Relaxed surfaces of N3Zr4In5 (P-3m1)

Miller indices refer to the conventional cell with roughly a = 3.3 Å, c = 23.8 Å. A slab's termination, or an adsorbate's site, needn't be the most stable one. Unless it was free, the lattice is the bulk crystal's, which may come from another functional.

A (0001) slab with H added as an adsorbate (1 H, 15 In, 9 N and 12 Zr atoms), relaxed in RPBE with the first 30 atoms held:
37
Lattice="0 5.7391 0 -4.9702 2.8696 0 0 0 36.2844" pbc="T T F"
In -3.313 1.913 6.248
In 0 1.913 6.248
In -1.657 4.783 6.248
In -1.657 0.957 8.983
In -3.313 3.826 8.983
In 0 3.826 8.983
Zr 0 0 11.519
Zr -1.657 2.87 11.519
Zr -3.313 5.739 11.519
N -3.313 1.913 12.77
N 0 1.913 12.77
N -1.657 4.783 12.77
Zr -1.657 0.957 14.053
Zr -3.313 3.826 14.053
Zr 0 3.826 14.053
N 0 0 15.41
N -1.657 2.87 15.41
N -3.313 5.739 15.41
Zr -3.313 1.913 16.767
Zr 0 1.913 16.767
Zr -1.657 4.783 16.767
N -1.657 0.957 18.049
N -3.313 3.826 18.049
N 0 3.826 18.049
Zr 0 0 19.3
Zr -1.657 2.87 19.3
Zr -3.313 5.739 19.3
In -3.313 1.913 21.826
In 0 1.913 21.826
In -1.657 4.783 21.826
In -3.347 3.799 24.599
In 0 3.855 24.594
In -1.624 6.668 24.599
In -1.656 2.87 27.342
In -3.314 5.74 27.342
In 0 5.738 27.868
H 0 0.005 29.665

A (0001) slab with H added as an adsorbate (1 H, 15 In, 9 N and 12 Zr atoms), relaxed in RPBE with the first 30 atoms held:
37
Lattice="0 5.7391 0 -4.9702 2.8696 0 0 0 36.2844" pbc="T T F"
In 0 0 6.423
In -1.657 2.87 6.423
In -3.313 5.739 6.423
In -1.657 0.957 9.289
In -3.313 3.826 9.289
In 0 3.826 9.289
In -3.313 1.913 11.958
In 0 1.913 11.958
In -1.657 4.783 11.958
Zr 0 0 14.485
Zr -1.657 2.87 14.485
Zr -3.313 5.739 14.485
N -1.657 0.957 15.735
N -3.313 3.826 15.735
N 0 3.826 15.735
Zr -3.313 1.913 17.018
Zr 0 1.913 17.018
Zr -1.657 4.783 17.018
N 0 0 18.375
N -1.657 2.87 18.375
N -3.313 5.739 18.375
Zr -1.657 0.957 19.732
Zr -3.313 3.826 19.732
Zr 0 3.826 19.732
N -3.313 1.913 21.015
N 0 1.913 21.015
N -1.657 4.783 21.015
Zr 0 0 22.265
Zr -1.657 2.87 22.265
Zr -3.313 5.739 22.265
In -1.627 0.94 24.79
In -3.343 3.809 24.79
In 0 3.86 24.79
In -3.212 1.855 27.492
In 0 2.031 27.492
In -1.759 4.725 27.492
H 0 5.737 28.208

A (0001) slab with H added as an adsorbate (1 H, 15 In, 9 N and 12 Zr atoms), relaxed in RPBE with the first 30 atoms held:
37
Lattice="0 5.7391 0 -4.9702 2.8696 0 0 0 36.2844" pbc="T T F"
In -3.313 1.913 6.248
In 0 1.913 6.248
In -1.657 4.783 6.248
In -1.657 0.957 8.983
In -3.313 3.826 8.983
In 0 3.826 8.983
Zr 0 0 11.519
Zr -1.657 2.87 11.519
Zr -3.313 5.739 11.519
N -3.313 1.913 12.77
N 0 1.913 12.77
N -1.657 4.783 12.77
Zr -1.657 0.957 14.053
Zr -3.313 3.826 14.053
Zr 0 3.826 14.053
N 0 0 15.41
N -1.657 2.87 15.41
N -3.313 5.739 15.41
Zr -3.313 1.913 16.767
Zr 0 1.913 16.767
Zr -1.657 4.783 16.767
N -1.657 0.957 18.049
N -3.313 3.826 18.049
N 0 3.826 18.049
Zr 0 0 19.3
Zr -1.657 2.87 19.3
Zr -3.313 5.739 19.3
In -3.313 1.913 21.826
In 0 1.913 21.826
In -1.657 4.783 21.826
In -2.486 1.539 24.654
In -4.233 4.253 24.654
In -0.912 4.353 25.127
In -3.405 5.792 27.297
In -1.752 2.955 28.033
In -0.121 5.779 28.033
H -0.885 4.337 29.281

A (0001) slab (15 In, 9 N and 12 Zr atoms), relaxed in RPBE with the first 30 atoms held:
36
Lattice="0 5.7391 0 -4.9702 2.8696 0 0 0 36.2844" pbc="T T F"
In -3.313 1.913 6.248
In 0 1.913 6.248
In -1.657 4.783 6.248
In -1.657 0.957 8.983
In -3.313 3.826 8.983
In 0 3.826 8.983
Zr 0 0 11.519
Zr -1.657 2.87 11.519
Zr -3.313 5.739 11.519
N -3.313 1.913 12.77
N 0 1.913 12.77
N -1.657 4.783 12.77
Zr -1.657 0.957 14.053
Zr -3.313 3.826 14.053
Zr 0 3.826 14.053
N 0 0 15.41
N -1.657 2.87 15.41
N -3.313 5.739 15.41
Zr -3.313 1.913 16.767
Zr 0 1.913 16.767
Zr -1.657 4.783 16.767
N -1.657 0.957 18.049
N -3.313 3.826 18.049
N 0 3.826 18.049
Zr 0 0 19.3
Zr -1.657 2.87 19.3
Zr -3.313 5.739 19.3
In -3.313 1.913 21.826
In 0 1.913 21.826
In -1.657 4.783 21.826
In -3.309 1.91 24.786
In -4.965 4.78 24.786
In -1.653 4.78 24.785
In -4.947 2.856 27.563
In -1.633 2.856 27.563
In -3.291 5.726 27.552

A (0001) slab (15 In, 9 N and 12 Zr atoms), relaxed in RPBE with the first 30 atoms held:
36
Lattice="0 5.7391 0 -4.9702 2.8696 0 0 0 36.2844" pbc="T T F"
In -3.313 1.913 6.248
In 0 1.913 6.248
In -1.657 4.783 6.248
In -1.657 0.957 8.983
In -3.313 3.826 8.983
In 0 3.826 8.983
Zr 0 0 11.519
Zr -1.657 2.87 11.519
Zr -3.313 5.739 11.519
N -3.313 1.913 12.77
N 0 1.913 12.77
N -1.657 4.783 12.77
Zr -1.657 0.957 14.053
Zr -3.313 3.826 14.053
Zr 0 3.826 14.053
N 0 0 15.41
N -1.657 2.87 15.41
N -3.313 5.739 15.41
Zr -3.313 1.913 16.767
Zr 0 1.913 16.767
Zr -1.657 4.783 16.767
N -1.657 0.957 18.049
N -3.313 3.826 18.049
N 0 3.826 18.049
Zr 0 0 19.3
Zr -1.657 2.87 19.3
Zr -3.313 5.739 19.3
In -3.313 1.913 21.826
In 0 1.913 21.826
In -1.657 4.783 21.826
In -3.312 3.804 24.563
In 0 3.802 24.563
In -1.658 6.673 24.563
In -1.657 2.855 27.364
In -3.314 5.725 27.364
In 0 5.725 27.373
